Relaxed surfaces of CaSi (Cmcm)

Miller indices refer to the conventional cell with roughly a = 4.6 Å, b = 10.8 Å, c = 3.9 Å. A slab's termination, or an adsorbate's site, needn't be the most stable one. Unless it was free, the lattice is the bulk crystal's, which may come from another functional.

A (010) slab (4 Ca and 4 Si atoms), relaxed in r2SCAN:
8
Lattice="3.9018 0 0 0 4.5463 0 0 0 23.321" pbc="T T F"
Ca 0.975 0 7.579
Si 2.926 2.273 8.235
Si 0.975 2.273 9.717
Ca 2.926 0 10.47
Ca 0.975 2.273 12.851
Si 2.926 0 13.604
Si 0.975 0 15.086
Ca 2.926 2.273 15.742

A (010) slab with OH added as an adsorbate (8 Ca, 1 H, 1 O and 8 Si atoms), relaxed in RPBE with the first 8 atoms held:
18
Lattice="3.9311 4.5947 0 -3.9311 4.5947 0 0 0 23.4735" pbc="T T F"
Ca -2.948 4.595 6.345
Ca 0.983 4.595 6.345
Si -0.983 2.297 6.996
Si -0.983 6.892 6.996
Si 0.983 2.297 8.506
Si 0.983 6.892 8.506
Ca -0.983 4.595 9.288
Ca 2.948 4.595 9.288
Ca 0.983 2.299 11.736
Ca 0.983 6.894 11.753
Si -0.983 4.597 12.421
Si 2.948 4.597 12.421
Si -2.948 4.522 13.889
Si 0.983 4.661 13.887
Ca -0.75 2.287 14.964
Ca -1.216 6.881 14.964
O 0.983 2.277 16.485
H 0.983 2.936 17.198

A (010) slab with OH added as an adsorbate (8 Ca, 1 H, 1 O and 8 Si atoms), relaxed in RPBE with the first 8 atoms held:
18
Lattice="3.9311 4.5947 0 -3.9311 4.5947 0 0 0 23.4735" pbc="T T F"
Ca -2.948 4.595 6.345
Ca 0.983 4.595 6.345
Si -0.983 2.297 6.996
Si -0.983 6.892 6.996
Si 0.983 2.297 8.506
Si 0.983 6.892 8.506
Ca -0.983 4.595 9.288
Ca 2.948 4.595 9.288
Ca 0.997 2.298 11.752
Ca 0.969 6.892 11.752
Si -0.983 4.583 12.416
Si 2.948 4.608 12.417
Si -2.947 4.594 13.897
Si 0.982 4.594 13.897
Ca -0.983 2.294 14.783
Ca -0.983 6.891 15.061
O -0.983 6.912 17.085
H -0.983 6.909 18.048
